Relaxed surfaces of SnO5Ba3 (P4/mmm)

Miller indices refer to the conventional cell with roughly a = 4.2 Å, c = 9.5 Å. A slab's termination, or an adsorbate's site, needn't be the most stable one. Unless it was free, the lattice is the bulk crystal's, which may come from another functional.

A (001) slab (6 Ba, 10 O and 2 Sn atoms), relaxed in r2SCAN+rVV10 with the first 7 atoms held:
18
Lattice="4.099 0 0 0 4.099 0 0 0 31.9057" pbc="T T F"
Ba 0 0 14.652
O 2.049 2.049 14.652
O 0 0 17.253
Ba 2.049 2.049 17.358
Sn 0 0 19.329
O 2.049 0 19.329
O 0 2.049 19.329
O 0 0 7.918
Ba 2.049 2.049 8.02
Sn 0 0 9.968
O 2.049 0 9.975
O 0 2.049 9.975
Ba 2.049 2.049 11.954
O 0 0 12.051
Ba 2.049 2.049 21.286
O 0 0 21.426
O 2.049 2.049 23.851
Ba 0 0 23.957

A (110) slab (12 Ba, 20 O and 4 Sn atoms), relaxed in r2SCAN+rVV10:
36
Lattice="5.7968 0 0 0 9.3533 0 0 0 27.3936" pbc="T T F"
O 4.655 0 8.166
Sn 3.067 0 9.339
Ba 0.011 2.019 9.317
O 2.766 2.029 9.326
Ba 0.011 7.335 9.317
O 2.766 7.324 9.326
Ba 2.946 4.677 9.487
O 5.508 4.677 9.73
O 1.357 0 10.599
O 4.243 0 10.981
O 2.825 4.677 12.088
Sn 0.049 0 12.23
Ba 2.907 1.968 12.247
O 0.038 2.066 12.23
O 0.038 7.287 12.23
Ba 2.907 7.385 12.247
Ba 0.001 4.677 12.261
O 1.582 0 13.592
O 4.481 0 13.802
Ba 0.008 1.968 15.147
Ba 2.899 4.677 15.133
Ba 0.008 7.385 15.147
Sn 2.948 0 15.164
O 2.937 2.066 15.164
O 2.937 7.287 15.164
O 5.724 4.677 15.305
O 1.345 0 16.413
O 4.256 0 16.795
O 2.609 4.677 17.664
Ba 0.047 4.677 17.906
Sn 0.169 0 18.054
Ba 2.909 2.019 18.077
O 5.664 2.029 18.068
Ba 2.909 7.335 18.077
O 5.664 7.324 18.068
O 1.757 0 19.227

A (100) slab (9 Ba, 15 O and 3 Sn atoms), relaxed in r2SCAN+rVV10 with the first 9 atoms held:
27
Lattice="4.099 0 0 0 9.3533 0 0 0 26.0474" pbc="T T F"
Sn 0 0 11.999
O 2.049 0 11.999
O 0 2.076 11.999
Ba 0 4.677 11.999
O 0 7.277 11.999
O 0 0 14.048
Ba 2.049 1.971 14.048
O 2.049 4.677 14.048
Ba 2.049 7.382 14.048
Sn 0 0 7.907
O 2.049 0 7.86
O 0 2.044 7.988
Ba 0 4.677 8.026
O 0 7.309 7.988
O 2.049 4.677 9.688
Ba 2.049 1.923 9.856
Ba 2.049 7.43 9.856
O 0 0 9.959
Ba 0 4.677 16.04
O 2.049 0 16.106
Sn 0 0 16.171
O 0 2.066 16.174
O 0 7.287 16.174
O 2.049 4.677 17.663
Ba 2.049 2.046 18.012
Ba 2.049 7.308 18.012
O 0 0 18.238

A (210) slab (18 Ba, 30 O and 6 Sn atoms), relaxed in r2SCAN+rVV10 with the first 18 atoms held:
54
Lattice="9.1656 0 0 0 9.3533 0 0 0 25.8821" pbc="T T F"
Sn 1.833 0 11.566
O 6.416 0 11.566
O 1.833 2.076 11.566
Ba 1.833 4.677 11.566
O 1.833 7.277 11.566
O 0 0 12.483
Ba 4.583 1.971 12.483
O 4.583 4.677 12.483
Ba 4.583 7.382 12.483
O 2.75 0 13.399
Sn 7.332 0 13.399
O 7.332 2.076 13.399
Ba 7.332 4.677 13.399
O 7.332 7.277 13.399
O 5.499 0 14.316
Ba 0.917 1.971 14.316
O 0.917 4.677 14.316
Ba 0.917 7.382 14.316
O 0.377 1.874 7.595
O 0.377 7.479 7.595
O 4.313 0 8.03
Sn 9.12 0 7.956
Ba 0.324 4.677 7.979
Ba 2.894 1.936 8.827
Ba 2.894 7.417 8.827
O 7.418 0 8.924
O 2.6 4.677 9.061
Sn 5.485 0 9.636
O 1.018 0 9.669
O 5.501 2.107 9.902
Ba 5.418 4.677 9.86
O 5.501 7.246 9.902
O 8.305 4.677 10.219
O 3.686 0 10.747
Ba 8.18 1.969 10.651
Ba 8.18 7.384 10.651
Ba 3.817 4.677 15.112
O 8.265 0 15.216
Sn 3.669 0 15.278
O 3.629 2.087 15.289
O 3.629 7.267 15.289
O 6.588 4.677 15.808
O 1.82 0 16.278
Ba 6.41 1.873 16.271
Ba 6.41 7.48 16.271
Ba 9.159 4.677 16.82
O 4.492 0 17.127
Sn 9.097 0 17.066
O 0.223 2.055 17.126
O 0.223 7.298 17.126
O 2.567 4.677 17.402
Ba 2.745 2.159 17.757
Ba 2.745 7.195 17.757
O 7.356 0 17.918
